Relaxed point defects in SiSe2 (I-42d)

Each is one defect in a periodic cell, named by the atoms that it adds and removes. Nearby atoms may have rearranged, and its site needn't be the most stable one. Unless it was free, the lattice is the bulk crystal's, which may come from another functional.

Al in place of one Si atom (AlSe32Si15, charge +1), relaxed in r2SCAN:
48
Lattice="-11.7815 0 0 0 -11.7815 0 -5.8908 -5.8908 9.1498" pbc="T T T"
Si -5.889 -11.773 0.014
Si -11.783 -5.888 0.028
Si -5.894 -5.894 0.042
Se -1.35 -7.44 1.098
Se -10.438 -4.348 1.106
Se -7.224 -1.485 1.128
Se -4.561 -10.309 1.163
Se -7.229 -7.38 1.167
Se -4.558 -4.419 1.172
Se -12.684 -12.674 1.416
Se -10.912 -10.915 1.441
Si -5.903 -8.855 2.315
Si -5.879 -2.919 2.297
Si -11.959 -8.926 2.364
Si -11.622 -2.851 2.353
Se -10.243 -7.699 3.195
Se -13.31 -4.089 3.214
Se -4.434 -13.312 3.417
Se -10.149 -13.386 3.529
Se -7.331 -10.246 3.452
Se -4.478 -7.482 3.47
Se -7.289 -4.278 3.481
Se -13.409 -10.165 3.562
Si -2.945 -14.617 4.543
Si -8.845 -8.945 4.551
Si -3.025 -8.76 4.676
Si -8.767 -3.001 4.653
Se -7.602 -7.356 5.629
Se -13.278 -7.31 5.568
Se -10.269 -4.455 5.563
Se -4.185 -4.427 5.626
Se -13.377 -13.239 5.75
Se -7.492 -13.26 5.799
Se -10.195 -10.337 5.75
Se -4.297 -10.313 5.807
Si -14.583 -5.875 6.749
Si -8.956 -5.882 6.758
Si -14.715 -11.774 6.911
Si -8.853 -11.792 6.912
Se -16.01 -7.322 7.746
Se -7.526 -16.228 7.771
Se -13.254 -16.319 8.035
Se -10.315 -13.12 8.049
Se -13.232 -10.446 8.03
Se -10.294 -7.218 8.036
Se -16.174 -13.114 8.075
Se -7.38 -10.446 8.063
Al -5.876 -5.885 8.44

Al in place of one Si atom (AlSe32Si15, charge +2, atomic moments summing to 0.6 μB), relaxed in r2SCAN:
48
Lattice="-11.7815 0 0 0 -11.7815 0 -5.8908 -5.8908 9.1498" pbc="T T T"
Si -5.874 -11.757 0.004
Si -0.021 -5.897 0.028
Si -5.879 -5.873 0.089
Se -1.382 -7.449 1.081
Se -10.453 -4.362 1.109
Se -7.217 -1.462 1.131
Se -4.542 -10.297 1.157
Se -7.218 -7.387 1.191
Se -4.544 -4.393 1.209
Se -0.924 -0.913 1.344
Se -10.936 -10.946 1.353
Si -11.972 -8.96 2.299
Si -5.885 -8.867 2.34
Si -5.879 -2.895 2.319
Si -11.635 -2.842 2.336
Se -10.235 -7.757 3.133
Se -13.329 -4.063 3.208
Se -10.161 -13.362 3.496
Se -4.454 -13.272 3.462
Se -7.3 -10.273 3.474
Se -13.409 -10.199 3.537
Se -4.455 -7.474 3.487
Se -7.293 -4.269 3.488
Si -8.854 -8.979 4.533
Si -2.947 -14.591 4.552
Si -8.808 -2.991 4.634
Si -14.744 -8.735 4.664
Se -13.211 -7.289 5.538
Se -10.309 -4.449 5.535
Se -7.622 -7.354 5.589
Se -4.176 -4.43 5.62
Se -10.225 -10.335 5.743
Se -7.527 -13.271 5.802
Se -13.371 -13.212 5.765
Se -4.258 -10.264 5.842
Si -14.54 -5.866 6.709
Si -8.983 -5.873 6.714
Si -8.876 -11.781 6.901
Si -14.702 -11.774 6.971
Se -7.5 -16.249 7.689
Se -15.916 -7.359 7.764
Se -13.273 -16.304 8.049
Se -7.374 -10.441 8.035
Se -10.29 -7.211 8.025
Se -16.187 -13.122 8.078
Se -10.315 -13.105 8.078
Se -13.226 -10.428 8.078
Al -5.91 -5.979 8.35

Al in place of one Si atom (AlSe64Si31, charge -1), relaxed in r2SCAN:
96
Lattice="0 -11.7815 -9.1498 -11.7815 0 -9.1498 11.7815 0 -9.1498" pbc="T T T"
Se -1.456 -10.144 -24.037
Si -2.928 -8.845 -22.883
Se -4.268 -10.309 -21.734
Se 1.631 -10.303 -21.732
Se -1.616 -7.363 -21.73
Se -7.348 -10.476 -19.472
Se -4.417 -7.216 -19.452
Se 1.47 -7.216 -19.452
Se -1.467 -10.456 -19.446
Se 4.406 -10.455 -19.436
Se -1.472 -4.564 -19.441
Si -5.89 -11.779 -18.304
Si 0.002 -5.891 -18.295
Si 5.892 -5.89 -18.29
Se -4.564 -10.31 -17.151
Se 1.33 -10.312 -17.153
Se 7.221 -10.307 -17.159
Se -7.221 -7.363 -17.173
Se -1.325 -7.377 -17.164
Se -4.557 -4.418 -17.175
Se -10.388 -10.239 -17.122
Se 4.567 -7.366 -17.148
Se 1.301 -4.43 -17.128
Se -1.389 -1.54 -17.122
Si -11.712 -8.829 -16.012
Si -5.892 -8.827 -16.02
Si 0.002 -8.838 -16.008
Si 5.896 -8.841 -16.009
Si -0.067 -2.951 -16.011
Si 5.887 -2.944 -16.008
Se -1.477 -10.152 -14.867
Se 4.419 -10.166 -14.872
Se -7.366 -10.14 -14.87
Se -4.41 -7.494 -14.902
Se 1.475 -7.513 -14.864
Se 7.371 -7.515 -14.869
Se -7.37 -4.29 -14.905
Se 4.411 -4.271 -14.869
Se -4.413 -1.643 -14.871
Se 1.457 -1.637 -14.884
Se -10.318 -7.464 -14.799
Se -1.464 -4.317 -14.802
Si 2.939 -8.853 -13.716
Si -8.832 -8.81 -13.718
Si -2.968 -8.833 -13.73
Si -2.947 -2.969 -13.718
Si -8.808 -2.948 -13.731
Si 2.931 -2.938 -13.734
Se -7.463 -1.462 -12.651
Se -4.315 -10.317 -12.649
Se 1.64 -10.326 -12.562
Se -1.639 -7.366 -12.58
Se 4.27 -7.37 -12.583
Se -10.137 -4.413 -12.579
Se 1.618 -4.418 -12.578
Se 7.514 -4.411 -12.58
Se -1.625 -1.477 -12.585
Se 4.269 -1.473 -12.586
Se -7.491 -7.369 -12.547
Se -4.287 -4.41 -12.547
Si -2.949 -11.713 -11.439
Si -8.825 -5.888 -11.428
Si -2.953 -5.893 -11.429
Si 2.943 -5.896 -11.441
Si 8.841 -5.887 -11.441
Si -8.826 -0.068 -11.435
Si -2.942 -0.001 -11.442
Si 2.945 -0.001 -11.441
Se -1.538 -10.391 -10.327
Se -4.417 -7.221 -10.276
Se 1.473 -7.217 -10.294
Se -7.363 -4.558 -10.275
Se -1.469 -4.568 -10.298
Se 4.416 -4.564 -10.3
Se -10.239 -1.392 -10.328
Se -4.403 -1.326 -10.284
Se 1.469 -1.329 -10.299
Se 7.353 -1.3 -10.325
Si 5.891 -5.89 -9.158
Si 5.894 0 -9.155
Si 0 -5.893 -9.143
Al -11.778 0 -9.149
Si 0.003 -0.001 -9.149
Se -1.304 -7.351 -7.976
Se -4.562 -4.415 -8
Se 1.327 -4.404 -8.016
Se -7.215 -1.472 -8.006
Se -1.326 -1.468 -8.002
Se 4.569 -1.469 -8
Si 5.894 -2.956 -6.872
Si 0.002 -2.943 -6.858
Se -1.473 -4.267 -5.716
Se -4.418 -1.62 -5.721
Se 1.48 -1.628 -5.716
Si -2.935 -2.929 -4.564
Se -1.632 -1.455 -3.416

Al in place of one Si atom (AlSe64Si31, atomic moments summing to 0.6 μB), relaxed in r2SCAN:
96
Lattice="0 -11.7815 -9.1498 -11.7815 0 -9.1498 11.7815 0 -9.1498" pbc="T T T"
Se -1.443 -10.151 -24.017
Si -2.924 -8.84 -22.873
Se -4.264 -10.312 -21.737
Se 1.635 -10.297 -21.721
Se -1.61 -7.36 -21.718
Si 2.955 -11.777 -20.584
Se -7.356 -10.467 -19.461
Se -1.468 -10.455 -19.444
Se 4.421 -10.451 -19.429
Se -4.414 -7.215 -19.45
Se 1.477 -7.206 -19.442
Se -1.467 -4.559 -19.44
Al -11.773 -11.774 -18.292
Si -5.889 -11.778 -18.3
Si 0.005 -5.886 -18.288
Si 5.898 -5.887 -18.283
Se -4.567 -10.304 -17.151
Se 1.331 -10.311 -17.15
Se -7.223 -7.358 -17.17
Se -1.329 -7.366 -17.159
Se -4.548 -4.42 -17.173
Se 7.231 -10.309 -17.144
Se -10.384 -10.237 -17.1
Se 4.571 -7.361 -17.141
Se 1.316 -4.418 -17.131
Se -1.382 -1.532 -17.102
Si -11.717 -8.814 -15.985
Si -5.889 -8.818 -16.019
Si 0 -8.835 -16.012
Si 5.899 -8.837 -16.003
Si -5.882 -2.96 -16.021
Si -0.051 -2.96 -15.991
Si 5.894 -2.94 -16
Se -1.48 -10.153 -14.871
Se 4.421 -10.168 -14.871
Se -7.363 -10.134 -14.866
Se -4.411 -7.481 -14.896
Se 1.471 -7.513 -14.857
Se 7.378 -7.513 -14.864
Se -7.361 -4.297 -14.899
Se 4.412 -4.264 -14.866
Se -4.407 -1.643 -14.87
Se 1.453 -1.626 -14.866
Se -10.306 -7.458 -14.788
Se -1.462 -4.318 -14.797
Si 2.943 -8.851 -13.717
Si -8.82 -8.804 -13.698
Si -2.966 -8.825 -13.735
Si -2.949 -2.973 -13.706
Si -8.802 -2.95 -13.737
Si 2.934 -2.938 -13.723
Se -7.456 -1.462 -12.651
Se -4.313 -10.309 -12.643
Se 1.635 -10.332 -12.571
Se -1.637 -7.366 -12.573
Se 4.271 -7.37 -12.581
Se -10.132 -4.405 -12.57
Se 1.617 -4.415 -12.569
Se 7.517 -4.401 -12.574
Se -1.624 -1.48 -12.578
Se 4.277 -1.469 -12.586
Se -7.475 -7.36 -12.539
Se -4.294 -4.412 -12.54
Si -2.951 -11.716 -11.447
Si -8.814 -5.882 -11.419
Si -2.955 -5.891 -11.422
Si 2.947 -5.894 -11.439
Si 8.84 -5.883 -11.437
Si -8.814 -0.056 -11.449
Si -2.943 -0.004 -11.435
Se -1.538 -10.385 -10.322
Se -4.412 -7.224 -10.267
Se 1.471 -7.219 -10.295
Se -7.356 -4.55 -10.264
Se -1.466 -4.57 -10.292
Se 4.417 -4.563 -10.296
Se -10.228 -1.386 -10.321
Se -4.411 -1.33 -10.284
Se 1.476 -1.322 -10.296
Se 7.369 -1.303 -10.311
Si 5.894 -5.889 -9.156
Si 0.006 -5.888 -9.136
Si 0.004 0 -9.146
Si 5.902 0.001 -9.144
Se -1.302 -7.355 -7.973
Se -4.557 -4.41 -7.993
Se 1.339 -4.407 -8.007
Se -7.214 -1.464 -7.992
Se -1.323 -1.467 -7.994
Se 4.576 -1.472 -7.999
Si 0.01 -2.942 -6.856
Se -1.464 -4.263 -5.705
Se -4.413 -1.609 -5.714
Se 1.49 -1.621 -5.717
Si -2.932 -2.924 -4.562
Se -1.62 -1.443 -3.421
